Relaxed structures from a DFT study of these cases:
- the reaction Hf(HCOO)3* + F* + HCOOH(g) → Hf(HCOO)4* + HF(g) at a top Hf atom (originally bonded to already come out onto the surface, 6.3 Å from its site, and has 6 F) on fluorinated monoclinic HfO2(-111), with 18.3 F per nm²
- the reaction Hf(HCOO)4* → Hf vacancy + Hf(HCOO)4(g) at a top Hf atom (originally bonded to already come out onto the surface, 6.3 Å from its site, and has 6 F) on fluorinated monoclinic HfO2(-111), with 18.3 F per nm²
- the reaction Hf* + 4 F* → Hf vacancy + HfF4(g) at a top Hf atom (originally bonded to already come out onto the surface, 6.3 Å from its site, and has 6 F) on fluorinated monoclinic HfO2(-111), with 18.3 F per nm²
- the reaction Hf* + 4 F* + 4 HCOOH(g) → Hf vacancy + Hf(HCOO)4(g) + 4 HF(g) at a top Hf atom (originally bonded to already come out onto the surface, 6.3 Å from its site, and has 6 F) on fluorinated monoclinic HfO2(-111), with 18.3 F per nm²
- a top Hf atom (originally bonded to already come out onto the surface, 6.3 Å from its site, and has 6 F) carrying 3 HCOO (the surface has 3 F fewer) on fluorinated monoclinic HfO2(-111), with 18.3 F per nm²
- a top Hf atom (originally bonded to already come out onto the surface, 6.3 Å from its site, and has 6 F) carrying 4 HCOO (the surface has 4 F fewer) on fluorinated monoclinic HfO2(-111), with 18.3 F per nm²

They can include metastable forms and reference structures, such as a clean host or a free molecule. Learned potentials proposed many of the starting structures, and made any amorphous part.

A slab (C4F44H4Hf36O56), relaxed in r2SCAN+rVV10 with the first 48 atoms held:
144
Lattice="11.8704 0 0 -4.9449 11.0328 0 0 0 30" pbc="T T F"
F 9.338 1.95 6.002
F 3.736 5.632 6
F -1.868 9.308 6
F 6.496 1.331 6.55
F 0.893 5.012 6.549
F 7.156 8.689 6.55
F 2.478 2.904 6.79
F 8.741 6.584 6.793
F 3.136 10.257 6.793
F -0.059 2.375 6.91
F 6.208 6.051 6.912
F 0.603 9.726 6.913
F 7.902 3.656 7.112
F 2.297 7.333 7.113
F -3.308 11.009 7.113
F 10.588 0.273 7.436
F 4.982 3.952 7.436
F -0.624 7.63 7.437
O 4.238 0.622 7.831
Hf 9.644 2.478 7.787
O -1.368 4.301 7.831
Hf 4.039 6.155 7.787
O 4.898 7.978 7.832
Hf -1.566 9.832 7.787
Hf 6.326 0.195 8.047
Hf 0.721 3.875 8.045
Hf 6.986 7.552 8.046
Hf 3.796 2.488 8.232
Hf -1.809 6.166 8.234
Hf 4.457 9.844 8.233
F 8.348 0.873 8.5
F 2.743 4.551 8.499
F -2.862 8.229 8.502
Hf 0.484 0.349 8.714
Hf 6.749 4.027 8.713
Hf 1.143 7.705 8.713
F 1.806 2.053 8.871
O 5.873 2.157 8.941
F 8.072 5.729 8.873
O 0.267 5.835 8.941
F 2.467 9.407 8.875
O 6.533 9.512 8.942
O -0.677 2.062 9.205
O 5.588 5.74 9.205
O -0.017 9.419 9.206
O 8.494 3.226 9.455
O 2.889 6.904 9.455
O -2.716 10.583 9.456
O 3.792 2.917 10.186
O -1.797 6.574 10.168
O 4.478 10.286 10.166
O 6.594 0.221 10.476
O 0.995 3.847 10.489
O 7.273 7.551 10.481
O 0.208 0.257 10.801
O 6.478 3.934 10.821
O 0.873 7.621 10.811
Hf 5.472 1.993 11.095
Hf -0.08 5.648 11.091
Hf 6.157 9.313 11.084
O 4.873 7.765 11.206
O 4.194 0.425 11.251
Hf -0.283 2.298 11.251
O -1.371 4.081 11.326
Hf 5.976 5.985 11.315
Hf 0.358 9.677 11.284
Hf 8.538 3.506 11.525
Hf 2.93 7.134 11.513
Hf -2.69 10.846 11.504
O 9.639 1.691 11.576
O 4.042 5.346 11.573
O -1.58 9.049 11.555
Hf 8.351 0.127 11.699
Hf -2.865 7.469 11.719
Hf 2.729 3.791 11.795
O 8.03 5.533 12.023
O 2.4 9.24 11.976
O 1.725 1.837 12.064
O 7.211 1.909 12.335
O 1.66 5.586 12.273
O -3.978 9.272 12.321
O -1.152 6.55 12.599
O 5.1 10.19 12.631
O 4.417 2.824 12.688
F -0.277 2.444 13.352
O 6.013 6.307 13.369
O 0.437 10.027 13.36
O 3.426 7.543 13.53
O 8.715 3.631 13.6
O -2.259 10.966 13.611
O -3.202 7.32 13.845
O 8.051 0.038 13.859
O 2.317 3.618 13.955
F 0.863 7.451 13.981
Hf 2.207 9.131 14.06
Hf 7.687 5.352 14.159
O 0.198 0.005 14.315
Hf 1.434 1.638 14.257
F -0.052 4.977 14.288
O 6.365 3.737 14.374
Hf 7.661 2.113 14.481
Hf -1.166 6.849 14.547
F 6.164 8.711 14.531
F 5.631 1.312 14.638
Hf 4.44 3.346 14.641
Hf -3.538 9.296 14.585
Hf 5.186 10.705 14.568
F 9.694 1.608 14.945
O 3.944 5.24 14.957
Hf 1.814 5.485 14.96
Hf 4.83 7.039 15.006
O -1.446 8.789 14.973
Hf -0.701 10.649 14.975
F 3.338 1.688 15.299
F 3.899 9.239 15.35
F -2.472 5.613 15.458
F 1.111 9.614 15.709
F 6.62 6.048 15.756
F 2.615 7.189 15.803
F 0.674 2.24 15.895
F -2.716 10.701 15.943
F 0.132 6.512 16.1
O 8.16 3.488 16.175
F 7.533 0.954 16.328
F 7.95 8.467 16.271
F 1.873 4.531 16.577
O 5.649 10.581 16.641
O 4.981 3.14 16.687
F 4.967 7.513 16.876
O 4.596 0.059 17.044
C 8.993 3.45 17.112
H 9.726 4.256 17.198
C 5.238 10.178 17.747
C 5.341 3.246 17.87
O 9.032 2.545 17.993
C 0.131 10.385 17.956
H -0.37 9.45 18.238
H 5.821 9.427 18.284
O 4.181 10.606 18.299
O 6.227 2.532 18.416
Hf 7.674 1.029 18.45
H 4.86 4.007 18.498
O 1.173 10.685 18.599
F 7.932 1.211 20.313

A slab (C4F44H4Hf36O56), relaxed in r2SCAN+rVV10 with the first 48 atoms held:
144
Lattice="11.8704 0 0 -4.9449 11.0328 0 0 0 30" pbc="T T F"
F 9.338 1.95 6.002
F 3.736 5.632 6
F -1.868 9.308 6
F 6.496 1.331 6.55
F 0.893 5.012 6.549
F 7.156 8.689 6.55
F 2.478 2.904 6.79
F 8.741 6.584 6.793
F 3.136 10.257 6.793
F -0.059 2.375 6.91
F 6.208 6.051 6.912
F 0.603 9.726 6.913
F 7.902 3.656 7.112
F 2.297 7.333 7.113
F -3.308 11.009 7.113
F 10.588 0.273 7.436
F 4.982 3.952 7.436
F -0.624 7.63 7.437
O 4.238 0.622 7.831
Hf 9.644 2.478 7.787
O -1.368 4.301 7.831
Hf 4.039 6.155 7.787
O 4.898 7.978 7.832
Hf -1.566 9.832 7.787
Hf 6.326 0.195 8.047
Hf 0.721 3.875 8.045
Hf 6.986 7.552 8.046
Hf 3.796 2.488 8.232
Hf -1.809 6.166 8.234
Hf 4.457 9.844 8.233
F 8.348 0.873 8.5
F 2.743 4.551 8.499
F -2.862 8.229 8.502
Hf 0.484 0.349 8.714
Hf 6.749 4.027 8.713
Hf 1.143 7.705 8.713
F 1.806 2.053 8.871
O 5.873 2.157 8.941
F 8.072 5.729 8.873
O 0.267 5.835 8.941
F 2.467 9.407 8.875
O 6.533 9.512 8.942
O -0.677 2.062 9.205
O 5.588 5.74 9.205
O -0.017 9.419 9.206
O 8.494 3.226 9.455
O 2.889 6.904 9.455
O -2.716 10.583 9.456
O 3.791 2.919 10.186
O -1.797 6.574 10.168
O 4.478 10.286 10.166
O 6.594 0.221 10.476
O 0.993 3.845 10.486
O 7.274 7.551 10.48
O 0.209 0.257 10.802
O 6.478 3.934 10.82
O 0.873 7.622 10.811
Hf 5.472 1.993 11.096
Hf -0.08 5.647 11.088
Hf 6.158 9.313 11.084
O 4.875 7.764 11.206
O 4.194 0.425 11.251
Hf -0.283 2.298 11.251
O -1.372 4.081 11.326
Hf 5.977 5.986 11.314
Hf 0.358 9.677 11.284
Hf 8.539 3.506 11.524
Hf 2.93 7.134 11.514
Hf -2.69 10.846 11.505
O 9.638 1.691 11.577
O 4.044 5.346 11.575
O -1.58 9.049 11.555
Hf 8.351 0.127 11.698
Hf -2.864 7.469 11.719
Hf 2.729 3.792 11.794
O 8.03 5.533 12.023
O 2.401 9.24 11.977
O 1.725 1.838 12.066
O 7.211 1.909 12.335
O 1.659 5.586 12.265
O -3.977 9.272 12.32
O -1.151 6.549 12.599
O 5.101 10.19 12.631
O 4.417 2.825 12.688
F -0.275 2.447 13.352
O 6.013 6.305 13.37
O 0.438 10.025 13.361
O 3.428 7.542 13.531
O 8.715 3.63 13.6
O -2.257 10.965 13.611
O -3.2 7.32 13.845
O 8.051 0.038 13.858
O 2.318 3.622 13.959
F 0.865 7.449 13.983
Hf 2.207 9.128 14.061
Hf 7.689 5.351 14.16
O 0.199 0.007 14.312
Hf 1.435 1.639 14.258
F -0.047 4.977 14.289
O 6.365 3.737 14.374
Hf 7.661 2.112 14.48
Hf -1.165 6.85 14.545
F 6.165 8.711 14.529
F 5.631 1.311 14.638
Hf 4.439 3.348 14.641
Hf -3.537 9.297 14.584
Hf 5.186 10.706 14.566
F 9.695 1.608 14.944
O 3.943 5.241 14.965
Hf 1.813 5.482 14.978
Hf 4.832 7.038 15.005
O -1.445 8.789 14.975
Hf -0.699 10.649 14.975
F 3.339 1.689 15.299
F 3.9 9.241 15.35
F -2.468 5.612 15.457
F 1.112 9.617 15.71
F 6.623 6.048 15.757
F 2.612 7.194 15.805
F 0.671 2.243 15.893
F -2.718 10.705 15.94
F 0.133 6.51 16.104
O 8.16 3.488 16.175
F 7.533 0.952 16.326
F 7.951 8.47 16.271
F 1.875 4.529 16.596
O 5.654 10.58 16.639
O 4.979 3.137 16.688
F 4.968 7.514 16.874
O 4.594 0.056 17.045
C 8.989 3.451 17.116
H 9.716 4.263 17.209
C 5.244 10.178 17.745
C 5.338 3.237 17.872
O 9.031 2.542 17.992
C 0.128 10.385 17.959
H 5.832 9.431 18.285
H -0.379 9.456 18.25
O 4.185 10.602 18.296
Hf 7.675 1.023 18.448
O 6.228 2.525 18.414
H 4.851 3.989 18.505
O 1.174 10.68 18.598
F 7.934 1.204 20.311

A slab (C4F44H4Hf36O56), relaxed in r2SCAN+rVV10 with the first 48 atoms held:
144
Lattice="11.8704 0 0 -4.9449 11.0328 0 0 0 30" pbc="T T F"
F 9.338 1.95 6.002
F 3.736 5.632 6
F -1.868 9.308 6
F 6.496 1.331 6.55
F 0.893 5.012 6.549
F 7.156 8.689 6.55
F 2.478 2.904 6.79
F 8.741 6.584 6.793
F 3.136 10.257 6.793
F -0.059 2.375 6.91
F 6.208 6.051 6.912
F 0.603 9.726 6.913
F 7.902 3.656 7.112
F 2.297 7.333 7.113
F -3.308 11.009 7.113
F 10.588 0.273 7.436
F 4.982 3.952 7.436
F -0.624 7.63 7.437
O 4.238 0.622 7.831
Hf 9.644 2.478 7.787
O -1.368 4.301 7.831
Hf 4.039 6.155 7.787
O 4.898 7.978 7.832
Hf -1.566 9.832 7.787
Hf 6.326 0.195 8.047
Hf 0.721 3.875 8.045
Hf 6.986 7.552 8.046
Hf 3.796 2.488 8.232
Hf -1.809 6.166 8.234
Hf 4.457 9.844 8.233
F 8.348 0.873 8.5
F 2.743 4.551 8.499
F -2.862 8.229 8.502
Hf 0.484 0.349 8.714
Hf 6.749 4.027 8.713
Hf 1.143 7.705 8.713
F 1.806 2.053 8.871
O 5.873 2.157 8.941
F 8.072 5.729 8.873
O 0.267 5.835 8.941
F 2.467 9.407 8.875
O 6.533 9.512 8.942
O -0.677 2.062 9.205
O 5.588 5.74 9.205
O -0.017 9.419 9.206
O 8.494 3.226 9.455
O 2.889 6.904 9.455
O -2.716 10.583 9.456
O 3.789 2.911 10.179
O -1.809 6.583 10.167
O 4.483 10.274 10.18
O 6.598 0.212 10.486
O 0.978 3.807 10.466
O 7.287 7.568 10.503
O 0.225 0.26 10.805
O 6.481 3.934 10.817
O 0.857 7.636 10.803
Hf 5.477 1.985 11.082
Hf -0.087 5.64 11.072
Hf 6.163 9.318 11.105
Hf -0.299 2.295 11.238
O 4.886 7.77 11.219
O 4.188 0.424 11.258
O -1.377 4.073 11.319
Hf 5.979 5.992 11.32
Hf 0.365 9.673 11.288
Hf 8.535 3.511 11.518
Hf 2.922 7.128 11.511
Hf -2.679 10.829 11.513
O 9.627 1.691 11.555
O 4.061 5.344 11.571
O -1.582 9.048 11.571
Hf 8.364 0.111 11.72
Hf -2.864 7.468 11.745
Hf 2.738 3.817 11.771
O 8.015 5.542 12.032
O 2.403 9.226 11.975
O 1.719 1.831 12.115
O 1.665 5.583 12.124
O 7.223 1.904 12.322
O -3.98 9.293 12.376
O 4.433 2.829 12.65
O -1.179 6.497 12.601
O 5.163 10.233 12.676
F -0.307 2.396 13.357
O 5.975 6.268 13.394
O 0.435 10.048 13.359
O 3.44 7.516 13.518
O 8.732 3.642 13.592
O -2.285 10.98 13.672
O 2.393 3.64 13.921
O -3.201 7.312 13.876
F 0.794 7.518 13.937
O 3.109 11.028 13.86
Hf 2.182 9.063 14.049
Hf 1.437 1.672 14.199
F 0.082 4.985 14.239
Hf 7.698 5.363 14.167
O 6.383 3.733 14.344
Hf 7.684 2.105 14.42
F 5.584 1.323 14.541
Hf -1.11 6.796 14.545
O 0.219 0.06 14.629
Hf 4.482 3.289 14.606
F 6.154 8.711 14.624
Hf -3.497 9.287 14.655
Hf 5.167 10.649 14.65
F 9.694 1.59 14.887
O -1.415 8.743 14.936
Hf 4.756 6.936 15.015
Hf -0.652 10.61 15.016
O 3.919 5.108 15.199
F 3.295 1.702 15.334
F 3.839 9.137 15.342
Hf 1.765 5.083 15.438
F -2.439 5.551 15.447
F 0.898 2.888 15.728
F 2.483 6.987 15.741
F 1.105 9.554 15.732
F 6.626 6.038 15.767
F -2.492 10.589 16.082
F 7.377 0.902 16.175
O 8.111 3.388 16.169
F 0.114 6.295 16.177
F 7.966 8.485 16.334
O 5.158 2.954 16.687
O 5.07 10.751 16.784
F 4.936 0.274 16.925
F 4.869 7.45 16.872
F 2.072 4.557 17.229
C 8.23 3.411 17.411
C 4.506 10.265 17.797
C 4.683 2.98 17.858
H 8.738 4.277 17.851
Hf 6.601 0.818 18.054
H 3.869 3.67 18.102
O 7.81 2.533 18.22
O 3.366 10.596 18.221
H 5.044 9.496 18.362
O 5.132 2.226 18.759
O 0.767 10.332 19.302
O 6.972 0.813 20.238
C 1.289 10.834 20.349
H 1.09 10.385 21.328
